Relaxed surfaces of Ti9Mo6N14 (P63/mcm)

Miller indices refer to the conventional cell with roughly a = 5.1 Å, c = 25.8 Å. A slab's termination, or an adsorbate's site, needn't be the most stable one. Unless it was free, the lattice is the bulk crystal's, which may come from another functional.

A (0001) slab (12 Mo, 28 N and 18 Ti atoms), relaxed in r2SCAN:
58
Lattice="5.115 0 0 -2.5575 4.4297 0 0 0 40.2284" pbc="T T F"
N 2.557 1.477 7.581
Mo 1.754 0.086 8.724
Mo 4.164 1.476 8.724
Mo 1.755 2.868 8.724
N 0 0 9.972
N 0 2.953 9.968
N 2.557 1.477 10.081
Ti 0.823 1.481 11.306
Ti -1.686 2.976 11.306
Ti 0.863 4.402 11.306
N 1.705 0 12.479
N -0.853 1.477 12.479
N 1.705 2.953 12.479
Ti 0 0 13.73
Ti 2.557 1.477 13.717
Ti 0 2.953 13.75
N 3.406 0.003 14.985
N 0.857 1.479 14.985
N 3.41 2.948 14.985
Ti 1.695 0.003 16.16
Ti 4.265 1.467 16.16
Ti 1.712 2.96 16.16
N 2.557 1.477 17.437
N 0 2.953 17.435
N 0 0 17.506
Mo 3.403 0 18.748
Mo 0.856 1.483 18.748
Mo -1.701 2.947 18.748
N 2.557 1.477 20.115
N 0 2.953 20.114
Mo 3.403 0 21.48
Mo 0.856 1.483 21.48
Mo -1.701 2.947 21.48
N 0 0 22.723
N 2.557 1.477 22.793
N 0 2.953 22.791
Ti -0.845 1.469 24.069
Ti 1.708 2.963 24.069
Ti -0.862 4.427 24.069
N 0.852 1.481 25.244
N -1.701 2.951 25.244
N 0.848 4.427 25.244
Ti 0 0 26.498
Ti 2.557 1.477 26.478
Ti 0 2.953 26.512
N 1.705 0 27.75
N -0.852 1.477 27.75
N 1.704 2.953 27.75
Ti 3.421 0.028 28.922
Ti 0.871 1.453 28.922
Ti 3.381 2.949 28.922
N 0 2.953 30.147
N 0 0 30.256
N 2.557 1.477 30.261
Mo -0.802 1.562 31.505
Mo 1.606 2.954 31.505
Mo -0.804 4.344 31.505
N 0 2.953 32.648

A (0001) slab (12 Mo, 28 N and 18 Ti atoms), relaxed in r2SCAN with the first 35 atoms held:
58
Lattice="5.115 0 0 -2.5575 4.4297 0 0 0 38.8625" pbc="T T F"
Ti 0 0 12.366
Ti 2.557 1.477 12.366
Ti 0 2.953 12.366
N 1.708 0 13.617
N -0.854 1.479 13.617
N 1.704 2.951 13.617
Ti 3.414 0 14.792
Ti 0.851 1.473 14.792
Ti -1.707 2.956 14.792
N 0 0 16.137
N 2.557 1.477 16.072
N 0 2.953 16.072
Mo 1.711 0 17.382
Mo -0.856 1.482 17.382
Mo 1.702 2.948 17.382
N 2.557 1.477 18.748
N 0 2.953 18.748
Mo 1.711 0 20.114
Mo -0.856 1.482 20.114
Mo 1.702 2.948 20.114
N 0 0 21.36
N 2.557 1.477 21.425
N 0 2.953 21.425
Ti 3.414 0 22.704
Ti 0.851 1.473 22.704
Ti -1.707 2.956 22.704
N 1.708 0 23.88
N -0.854 1.479 23.88
N 1.704 2.951 23.88
Ti 0 0 25.13
Ti 2.557 1.477 25.13
Ti 0 2.953 25.13
N 3.407 0 26.381
N 0.854 1.479 26.381
N -1.704 2.951 26.381
Mo 3.41 0 7.428
Mo 0.852 1.476 7.428
Mo -1.705 2.954 7.428
N 0 0 8.654
N 2.557 1.477 8.652
N 0 2.953 8.652
Ti 1.707 0 9.903
Ti -0.853 1.478 9.903
Ti 1.704 2.952 9.903
N 3.411 0 11.1
N 0.852 1.476 11.1
N -1.706 2.954 11.1
Ti 1.692 0 27.559
Ti -0.846 1.465 27.559
Ti 1.711 2.964 27.559
N 2.557 1.477 28.792
N 0 2.953 28.792
N 0 0 28.952
Mo 3.329 0 30.197
Mo 0.893 1.546 30.197
Mo -1.665 2.883 30.197
N 2.557 1.477 31.298
N 0 2.953 31.298

A (10-13) slab (36 Mo, 84 N and 54 Ti atoms), relaxed in r2SCAN:
174
Lattice="5.115 0 0 2.5575 28.7802 0 0 0 26.7634" pbc="T T F"
Ti 2.082 20.466 7.407
N 2.263 4.521 7.628
N 4.518 24.558 7.729
N 3.557 21.547 7.781
N 2.771 18.78 7.899
Ti 4.871 8.543 8.014
Ti 0.756 5.569 8.144
Ti 5.028 22.797 8.346
Ti 6.006 25.561 8.315
N 3.346 9.622 8.445
N 2.277 12.678 8.367
Mo 3.081 14.615 8.45
N 4.876 15.437 8.376
Mo 1.587 2.849 8.521
N 4.176 6.809 8.502
Mo 6.693 28.449 8.532
N 4.961 3.92 8.74
Ti 4.36 19.838 8.661
N 2.628 26.725 8.736
N 2.524 0.985 8.945
Mo 3.525 17.171 8.906
N 6.877 23.89 8.909
Ti 1.783 10.867 8.982
Mo 5.733 13.668 8.993
N 6.103 20.946 8.977
Ti 3.352 5.048 9.174
Ti 2.491 7.897 9.194
N 5.291 18.102 9.289
Ti 3.445 24.966 9.318
Mo 4.324 27.83 9.475
N 5.903 9.004 9.644
Ti 2.594 22.119 9.629
Mo 4.272 2.112 9.651
N 5.054 11.81 9.66
Ti 1.746 19.097 9.805
N 1.631 6.066 9.879
Mo 5.971 16.181 9.99
N 5.167 26.024 10.093
N 0.064 0.223 10.241
N 2.597 3.248 10.209
Ti 4.264 10.068 10.245
Mo 3.37 12.916 10.237
N 4.319 23.142 10.18
N 3.507 20.226 10.4
Ti 5.062 7.197 10.516
Ti 0.827 4.304 10.644
N 2.547 17.284 10.656
Ti 6.022 24.146 10.818
Mo 6.878 27.117 10.769
Mo 1.791 1.379 10.9
N 2.473 11.116 10.86
N 5.121 14.216 10.876
Ti 5.239 21.32 10.935
N 3.339 8.288 11.026
Ti 4.307 18.406 11.147
N 4.242 5.407 11.244
Mo 3.421 15.456 11.366
N 2.636 25.293 11.388
N 5.16 2.56 11.514
Ti 1.63 9.307 11.528
N 6.884 22.431 11.533
Mo 5.909 12.319 11.559
N 6.011 19.524 11.731
Ti 2.51 6.498 11.795
N 5.101 16.669 11.945
Ti 3.409 3.717 12.034
Ti 3.454 23.462 12.026
Mo 4.331 26.453 12.033
N 2.526 13.56 12.093
Mo 4.324 0.724 12.163
N 5.065 10.513 12.219
Ti 2.62 20.661 12.261
N 0.838 7.605 12.397
Ti 1.739 17.821 12.515
N 1.715 4.732 12.588
Mo 5.968 14.848 12.667
N 5.155 24.602 12.678
N 2.621 1.844 12.786
Mo 3.364 11.632 12.806
N 4.311 21.732 12.85
N 2.623 27.638 12.762
Ti 4.248 8.65 12.884
Ti 5.121 5.852 13.137
N 3.418 18.858 13.063
N 2.544 15.996 13.273
Mo 6.865 25.739 13.309
Ti 0.881 3.03 13.391
Ti 5.996 22.754 13.372
Mo 1.75 0.045 13.454
N 2.544 9.788 13.49
Ti 5.121 19.932 13.626
N 3.418 6.927 13.7
N 4.311 4.052 13.913
Ti 4.248 17.134 13.879
Mo 3.364 14.152 13.957
N 2.621 23.94 13.978
N 5.181 26.926 14.002
N 5.155 1.182 14.085
Mo 5.968 10.936 14.096
Ti 1.739 7.964 14.249
N 6.83 21.053 14.176
N 5.953 18.179 14.367
Ti 2.62 5.124 14.502
N 5.065 15.272 14.544
Mo 4.324 25.06 14.6
Ti 3.454 2.323 14.738
N 2.526 12.224 14.67
Ti 3.409 22.068 14.73
Mo 6.889 28.112 14.731
N 5.101 9.116 14.819
N 0.896 6.261 15.033
Ti 2.51 19.286 14.968
N 1.769 3.353 15.231
Mo 5.909 13.466 15.204
Ti 1.63 16.477 15.236
N 5.16 23.225 15.249
N 2.636 0.491 15.375
Mo 3.421 10.329 15.397
N 4.242 20.378 15.519
Ti 4.307 7.378 15.617
N 3.339 17.497 15.737
Ti 5.239 4.465 15.828
Ti 0.907 1.638 15.945
N 5.121 11.568 15.888
N 2.473 14.669 15.904
Mo 6.906 24.405 15.863
Mo 4.321 27.447 15.994
N 2.547 8.5 16.108
Ti 5.942 21.481 16.12
Ti 5.062 18.587 16.247
N 3.507 5.558 16.363
Mo 3.37 12.868 16.526
Ti 4.264 15.717 16.518
N 5.179 25.561 16.523
N 4.319 2.642 16.583
N 2.597 22.536 16.554
N 2.61 28.541 16.67
Mo 0.856 9.604 16.774
N 6.746 19.719 16.885
Ti 1.746 6.687 16.958
Ti 2.594 3.666 17.135
N 5.054 13.974 17.103
N 5.903 16.781 17.119
Mo 4.272 23.672 17.112
Mo 6.882 26.734 17.288
Ti 3.445 0.818 17.446
N 5.291 7.682 17.474
Ti 2.491 17.887 17.569
Ti 3.352 20.737 17.589
N 0.988 4.838 17.786
Mo 5.733 12.117 17.77
Ti 1.783 14.918 17.782
N 2.524 24.799 17.818
N 1.762 1.895 17.854
Mo 3.525 8.613 17.858
N 4.961 21.864 18.024
N 5.186 27.839 18.027
Ti 4.36 5.946 18.102
Mo 6.702 22.935 18.242
Mo 4.136 26.116 18.231
Mo 3.081 11.169 18.313
N 3.346 16.163 18.319
N 4.176 18.975 18.261
Ti 0.891 0.223 18.449
Ti 5.028 2.987 18.417
N 4.876 10.348 18.388
N 2.277 13.106 18.397
Ti 5.871 20.215 18.619
Ti 4.871 17.241 18.75
N 2.771 7.004 18.864
N 4.518 1.226 19.035
N 3.557 4.238 18.982
N 2.263 21.263 19.135
Ti 2.082 5.318 19.357

A (10-12) slab (36 Mo, 84 N and 54 Ti atoms), relaxed in r2SCAN:
174
Lattice="5.115 0 0 0 27.022 0 0 0 27.2546" pbc="T T F"
Ti 0.247 0.014 7.474
N 4.743 9.433 7.625
N 1.759 1.184 7.737
N 2.865 22.991 7.654
N 0.633 14.783 7.832
Mo 4.182 5.273 8.005
Ti 4.36 24.131 8.02
Ti 3.193 10.549 8.065
Mo 3.42 18.828 8.09
Ti 3.354 2.338 8.236
N 0.944 25.391 8.198
N 2.603 6.397 8.311
N 1.612 11.777 8.309
Ti 4.257 15.864 8.276
N 5.028 19.925 8.34
N 5.107 3.571 8.579
N 2.511 17.074 8.578
Mo 4.07 7.799 8.687
Ti 0.128 13.105 8.722
Mo 3.589 21.394 8.703
Ti 2.607 26.577 8.731
N 2.388 9.089 8.93
N 0.145 22.646 8.902
N 4.321 0.726 9.045
Ti 0.66 10.115 9.033
Mo 1.68 4.743 9.086
N 3.406 14.28 9.111
Mo 0.849 18.262 9.098
Ti 1.805 23.73 9.067
Ti 1.701 15.359 9.331
Ti 0.824 1.934 9.414
N 4.201 11.363 9.602
N 3.482 24.855 9.665
N 2.577 2.994 9.923
Mo 1.674 7.351 9.928
Mo 0.86 20.877 9.929
Ti 2.524 12.569 10.048
N 5.101 16.508 9.952
Ti 0.038 26.097 10.11
Mo 4.233 4.267 10.436
N 5.091 8.531 10.365
Mo 3.44 17.745 10.439
N 2.563 22.047 10.357
N 1.758 0.207 10.493
N 0.847 13.727 10.459
Ti 3.362 9.745 10.743
Ti 4.306 23.244 10.719
Ti 3.46 1.292 10.866
N 2.523 5.512 10.927
N 0.032 19.025 10.935
Ti 4.272 14.813 10.954
N 1.693 10.892 11.114
N 0.885 24.397 11.108
N 0.005 2.516 11.346
Mo 4.236 6.845 11.363
N 2.564 16.014 11.354
Mo 3.431 20.351 11.358
Ti 5.097 12.023 11.452
Ti 2.608 25.523 11.522
Mo 1.69 3.739 11.803
N 2.534 8.082 11.754
Mo 0.879 17.258 11.808
N 0.016 21.593 11.755
N 3.408 13.213 11.896
N 4.284 26.738 11.926
Ti 0.822 9.318 12.095
Ti 1.764 22.782 12.094
Ti 1.689 14.315 12.231
Ti 0.879 0.805 12.284
N 5.112 5.061 12.269
N 2.566 18.574 12.264
N 4.243 10.394 12.519
N 3.436 23.898 12.513
N 2.57 2.08 12.733
Mo 1.696 6.349 12.706
Mo 0.872 19.864 12.699
N 0.011 15.593 12.761
Ti 2.583 11.583 12.942
Ti 5.114 25.088 12.938
Mo 4.257 3.274 13.177
N 0.021 7.611 13.152
Mo 3.42 16.786 13.176
N 2.554 21.121 13.152
N 0.859 12.744 13.316
N 1.716 26.252 13.327
Ti 4.256 22.345 13.55
Ti 3.413 8.8 13.555
Ti 3.413 0.354 13.7
Ti 4.256 13.831 13.705
N 1.716 9.924 13.927
N 0.859 23.432 13.938
N 0.021 1.543 14.103
Mo 4.257 5.88 14.077
N 2.554 15.055 14.103
Mo 3.42 19.39 14.079
Ti 5.114 11.088 14.317
Ti 2.583 24.593 14.313
Mo 1.696 2.805 14.549
N 2.57 7.074 14.521
N 0.011 20.583 14.494
Mo 0.872 16.312 14.555
N 3.436 12.278 14.741
N 4.243 25.782 14.735
N 5.112 4.093 14.986
Ti 0.879 8.349 14.971
N 2.566 17.602 14.991
Ti 1.689 21.861 15.023
Ti 1.764 13.394 15.161
Ti 0.822 26.858 15.16
N 4.284 9.438 15.329
Mo 0.879 18.918 15.447
N 3.408 22.963 15.358
N 2.534 1.072 15.501
Mo 1.69 5.415 15.451
N 0.016 14.583 15.5
Ti 2.608 10.653 15.732
Ti 5.097 24.153 15.803
Mo 4.236 2.309 15.892
N 0.005 6.638 15.909
Mo 3.431 15.825 15.897
N 2.564 20.162 15.901
N 0.885 11.779 16.146
N 1.693 25.284 16.14
N 2.523 3.642 16.327
N 0.032 17.151 16.319
Ti 4.272 21.363 16.301
Ti 3.46 7.862 16.389
Ti 4.306 12.932 16.536
Ti 3.362 26.431 16.511
Mo 4.233 4.887 16.819
N 1.758 8.947 16.762
Mo 3.44 18.431 16.815
N 0.847 22.449 16.795
N 5.091 0.623 16.89
N 2.563 14.129 16.897
Ti 0.038 10.079 17.145
Ti 2.524 23.607 17.206
Mo 1.674 1.803 17.327
N 2.577 6.16 17.332
Mo 0.86 15.299 17.326
N 5.101 19.668 17.303
N 3.482 11.321 17.59
N 4.201 24.813 17.653
Ti 0.824 7.22 17.841
Ti 1.701 20.817 17.924
N 3.406 21.896 18.144
Mo 1.68 4.411 18.168
N 4.321 8.428 18.209
Ti 1.805 12.446 18.188
Mo 0.849 17.914 18.157
Ti 0.66 26.061 18.222
N 2.388 0.065 18.325
N 0.145 13.53 18.353
Ti 2.607 9.599 18.524
Ti 0.128 23.071 18.533
Mo 4.07 1.355 18.568
Mo 3.589 14.782 18.551
N 5.107 5.583 18.676
N 2.511 19.102 18.677
N 2.603 2.757 18.943
N 5.028 16.251 18.914
N 1.612 24.399 18.945
Ti 3.354 6.816 19.018
Ti 4.257 20.312 18.979
N 0.944 10.785 19.057
Mo 4.182 3.881 19.25
Ti 4.36 12.045 19.235
Mo 3.42 17.348 19.165
Ti 3.193 25.627 19.19
N 0.633 21.393 19.422
N 1.759 7.97 19.517
N 2.865 13.185 19.6
N 4.743 26.743 19.63
Ti 0.247 9.14 19.78

A (10-11) slab (36 Mo, 84 N and 54 Ti atoms), relaxed in r2SCAN with the first 64 atoms held:
174
Lattice="5.115 0 0 2.5575 25.9099 0 0 0 27.6997" pbc="T T F"
N 4.265 10.587 11.501
N 5.115 2.642 11.621
Mo 3.413 19.706 11.579
Ti 2.557 11.819 11.714
N 5.115 20.996 11.808
Mo 1.702 3.932 11.85
N 5.965 13.051 11.928
Ti 6.822 22.257 12.03
N 5.115 5.278 12.078
Ti 4.259 14.209 12.129
N 3.411 23.416 12.226
Mo 1.702 6.623 12.317
N 2.557 15.534 12.359
Ti 5.115 24.648 12.442
N 5.115 7.915 12.536
Mo 5.961 16.761 12.572
N 6.819 25.88 12.653
Ti 3.408 9.177 12.751
Ti 0.851 1.127 12.86
N 1.704 10.334 12.958
Mo 5.961 19.453 13.039
N 2.557 2.389 13.076
Ti 5.115 11.566 13.169
Mo 4.259 3.681 13.294
N 2.557 20.68 13.252
N 3.411 12.798 13.386
N 2.557 5.026 13.533
Ti 4.259 22.005 13.482
Ti 1.707 13.957 13.581
N 5.965 23.163 13.683
Mo 4.259 6.373 13.761
N 5.115 15.218 13.803
Ti 2.557 24.395 13.897
N 2.557 7.663 13.991
Mo 3.413 16.508 14.032
N 4.265 25.628 14.111
Ti 5.966 8.923 14.213
Ti 3.414 0.876 14.312
N 5.115 17.855 14.26
N 4.261 10.082 14.408
N 5.115 2.2 14.541
Mo 3.413 19.199 14.499
Ti 2.557 11.314 14.624
N 5.115 20.491 14.718
Mo 1.711 3.428 14.754
N 5.969 12.547 14.836
Ti 6.822 21.753 14.934
Ti 4.264 13.704 15.042
N 3.411 22.91 15.14
Mo 1.711 6.119 15.221
N 2.557 14.965 15.258
N 5.115 7.347 15.434
Ti 5.115 24.143 15.352
Mo 5.971 16.257 15.476
N 6.819 25.375 15.568
Ti 3.414 8.671 15.664
N 2.557 17.602 15.715
Ti 0.851 0.624 15.763
N 1.708 9.829 15.865
Mo 5.971 18.949 15.943
N 2.557 1.884 15.985
Ti 5.115 11.062 16.079
Mo 4.259 3.174 16.215
N 2.557 20.239 16.173
Ti 4.943 12.653 7.47
N 3.404 13.813 7.533
N 2.933 21.67 7.53
Mo 4.016 4.729 7.841
Ti 4.49 22.793 7.797
N 6.092 24.09 7.84
Ti 1.756 15.096 7.891
N 2.482 5.95 7.966
N 5.275 16.354 7.999
N 2.426 8.749 8.119
Ti 2.601 25.354 8.209
N 1.7 0.716 8.27
Mo 3.949 7.446 8.283
Ti 5.983 9.845 8.405
N 4.26 11.175 8.476
Mo 3.69 17.473 8.468
Ti 3.27 1.936 8.554
N 5.047 3.165 8.682
Ti 2.564 12.398 8.786
Mo 3.575 20.201 8.816
Ti 7.009 22.567 8.837
N 5.976 13.607 8.92
N 5.268 21.423 8.863
Mo 1.642 4.432 9.033
Ti 4.318 14.827 9.071
N 3.474 23.903 9.218
N 5.067 5.778 9.281
N 2.575 15.99 9.433
Ti 5.189 25.134 9.358
Mo 1.636 7.16 9.456
N 4.266 0.47 9.646
Ti 3.421 9.744 9.631
N 5.084 8.46 9.663
Mo 6.053 17.304 9.725
Ti 0.774 1.695 9.791
N 1.689 10.848 9.971
N 2.597 18.62 9.959
N 2.527 2.906 10.147
Ti 5.135 12.139 10.224
Mo 5.992 19.978 10.179
Mo 4.253 4.161 10.437
N 3.405 13.317 10.437
N 2.578 21.247 10.355
Ti 4.326 22.527 10.548
Ti 1.695 14.461 10.628
N 5.998 23.671 10.752
Mo 4.239 6.887 10.918
N 5.135 15.717 10.894
Ti 2.555 24.886 10.952
N 2.537 8.156 11.106
N 1.7 0.216 11.161
Mo 3.429 17.003 11.165
Ti 3.404 1.341 11.324
Ti 5.961 9.441 11.263
N 5.115 18.367 11.382
N 3.421 12.265 16.322
N 2.557 4.514 16.411
Ti 1.741 13.421 16.516
Ti 4.27 21.543 16.468
Mo 4.238 5.878 16.63
N 5.974 22.666 16.633
N 5.154 14.724 16.685
Ti 2.561 23.904 16.84
N 2.534 7.157 16.897
Mo 3.445 16 16.872
N 4.232 25.12 17.041
Ti 5.937 8.382 17.092
Ti 3.346 0.354 17.244
N 5.089 1.632 17.442
N 4.246 9.559 17.375
Mo 3.421 18.726 17.354
Mo 1.681 2.891 17.61
Ti 2.525 10.728 17.637
N 5.151 19.976 17.645
N 5.085 4.259 17.827
N 5.994 12.017 17.855
Ti 6.902 21.189 18.001
Mo 1.64 5.575 18.068
N 2.616 14.431 18.114
N 3.409 22.413 18.147
Ti 4.33 13.191 18.166
Mo 6.057 15.725 18.342
N 5.101 6.876 18.36
Ti 5.042 23.658 18.436
N 2.623 17.111 18.514
N 6.756 24.889 18.577
Ti 3.408 8.13 18.78
N 1.669 9.23 18.803
Mo 6.046 18.46 18.764
N 2.401 1.454 18.931
Ti 0.661 0.315 18.962
Mo 4.092 2.683 18.976
Ti 4.959 10.437 19.011
N 2.635 19.723 19.113
N 3.421 11.766 19.182
Ti 4.407 20.944 19.239
Mo 4.019 5.383 19.327
Ti 1.793 13.068 19.335
Mo 3.757 15.439 19.505
N 5.976 22.168 19.523
Ti 2.516 23.437 19.585
N 5.313 14.141 19.687
N 2.462 6.527 19.765
N 5.216 16.941 19.832
Ti 0.877 7.818 19.869
Mo 3.679 18.163 19.949
Ti 3.182 0.09 19.998
N 4.138 24.701 19.955
N 4.446 8.949 20.162
N 4.739 1.21 20.265

A (10-10) slab (36 Mo, 84 N and 54 Ti atoms), relaxed in r2SCAN with the first 58 atoms held:
174
Lattice="5.115 0 0 0 25.5284 0 0 0 26.5158" pbc="T T F"
Ti 2.557 0 11.78
N 4.265 1.251 11.78
Ti 0.856 2.426 11.78
N 2.557 3.77 11.78
Mo 4.269 5.016 11.78
Mo 4.269 7.748 11.78
N 2.557 8.994 11.78
Ti 0.856 10.338 11.78
N 4.265 11.513 11.78
Ti 2.557 12.764 11.78
N 0.85 14.015 11.78
Ti 4.259 15.19 11.78
N 2.557 16.535 11.78
Mo 0.846 17.78 11.78
Mo 0.846 20.512 11.78
N 2.557 21.758 11.78
Ti 4.259 23.102 11.78
N 0.85 24.278 11.78
Ti 0 0 13.256
N 1.704 1.251 13.259
Ti 3.408 2.426 13.253
N 0 3.706 13.256
Mo 1.702 5.016 13.262
N 0 6.382 13.256
Mo 1.702 7.748 13.262
N 0 9.058 13.256
Ti 3.408 10.338 13.253
N 1.704 11.513 13.259
Ti 0 12.764 13.256
N 3.411 14.015 13.259
Ti 1.707 15.19 13.253
N 0 16.47 13.256
Mo 3.413 17.78 13.262
N 0 19.146 13.256
Mo 3.413 20.512 13.262
N 0 21.822 13.256
Ti 1.707 23.102 13.253
N 3.411 24.278 13.259
Ti 2.557 0 14.733
N 4.261 1.251 14.73
Ti 0.851 2.426 14.736
N 2.557 3.706 14.733
Mo 4.259 5.016 14.727
N 2.557 6.382 14.733
Mo 4.259 7.748 14.727
N 2.557 9.058 14.733
Ti 0.851 10.338 14.736
N 4.261 11.513 14.73
Ti 2.557 12.764 14.733
N 0.854 14.015 14.73
Ti 4.264 15.19 14.736
N 2.557 16.47 14.733
Mo 0.856 17.78 14.727
N 2.557 19.146 14.733
Mo 0.856 20.512 14.727
N 2.557 21.822 14.733
Ti 4.264 23.102 14.736
N 0.854 24.278 14.73
N 1.65 1.259 7.32
N 4.879 3.826 7.299
N 4.879 8.938 7.299
N 1.65 11.505 7.32
N 3.465 14.023 7.32
N 0.236 16.59 7.299
N 0.236 21.702 7.299
N 3.465 24.269 7.32
Ti 3.303 2.597 7.438
Ti 3.303 10.167 7.438
Ti 1.812 15.361 7.438
Ti 1.812 22.932 7.438
Ti 0 0 7.467
Ti 0 12.764 7.467
Mo 1.382 4.948 7.639
Mo 1.382 7.816 7.639
Mo 3.733 17.712 7.639
Mo 3.733 20.58 7.639
Ti 2.557 0 8.623
Ti 0.766 2.517 8.589
Ti 0.766 10.247 8.589
Ti 2.557 12.764 8.623
Ti 4.349 15.282 8.589
Ti 4.349 23.011 8.589
N 4.228 1.262 8.715
N 4.228 11.502 8.715
N 0.887 14.026 8.715
N 0.887 24.266 8.715
N 2.504 3.711 8.853
Mo 4.159 5.028 8.899
N 2.485 6.382 8.939
Mo 4.159 7.736 8.899
N 2.504 9.053 8.853
N 2.611 16.475 8.853
Mo 0.956 17.793 8.899
N 2.63 19.146 8.939
Mo 0.956 20.5 8.899
N 2.611 21.817 8.853
Ti 0 0 10.27
N 1.688 1.243 10.255
Ti 3.377 2.396 10.252
N 5.076 3.683 10.308
N 5.076 9.081 10.308
Ti 3.377 10.368 10.252
N 1.688 11.522 10.255
Ti 0 12.764 10.27
N 3.427 14.007 10.255
Ti 1.738 15.16 10.252
N 0.039 16.448 10.308
N 0.039 21.845 10.308
Ti 1.738 23.132 10.252
N 3.427 24.286 10.255
Mo 1.668 5.015 10.364
N 5.1 6.382 10.355
Mo 1.668 7.749 10.364
Mo 3.447 17.779 10.364
N 0.015 19.146 10.355
Mo 3.447 20.513 10.364
Mo 1.684 4.996 16.14
Mo 1.684 7.768 16.14
Mo 3.431 17.76 16.14
Mo 3.431 20.532 16.14
Ti 0 0 16.245
N 1.69 1.232 16.246
N 5.066 3.73 16.184
N 5.066 9.034 16.184
N 1.69 11.532 16.246
Ti 0 12.764 16.245
N 3.425 13.996 16.246
N 0.049 16.494 16.184
N 0.049 21.798 16.184
N 3.425 24.297 16.246
Ti 3.377 2.394 16.273
Ti 3.377 10.37 16.273
Ti 1.738 15.158 16.273
Ti 1.738 23.134 16.273
N 2.481 3.679 17.64
N 2.457 6.382 17.551
N 2.481 9.085 17.64
N 2.634 16.443 17.64
N 2.658 19.146 17.551
N 2.634 21.849 17.64
Mo 4.147 4.99 17.651
Mo 4.147 7.775 17.651
Mo 0.968 17.754 17.651
Mo 0.968 20.539 17.651
N 4.229 1.26 17.792
N 4.229 11.504 17.792
N 0.886 14.025 17.792
N 0.886 24.268 17.792
Ti 2.557 0 17.862
Ti 0.777 2.5 17.9
Ti 0.777 10.265 17.9
Ti 2.557 12.764 17.862
Ti 4.338 15.264 17.9
Ti 4.338 23.029 17.9
Mo 1.367 4.958 18.838
Mo 1.367 7.806 18.838
Mo 3.748 17.722 18.838
Mo 3.748 20.571 18.838
N 5.004 6.382 18.9
N 0.111 19.146 18.9
Ti 0 0 19.046
Ti 0 12.764 19.046
Ti 3.308 2.584 19.098
Ti 3.308 10.18 19.098
Ti 1.807 15.348 19.098
Ti 1.807 22.944 19.098
N 1.652 1.247 19.188
N 4.931 3.672 19.247
N 4.931 9.092 19.247
N 1.652 11.517 19.188
N 3.463 14.012 19.188
N 0.184 16.436 19.247
N 0.184 21.856 19.247
N 3.463 24.281 19.188
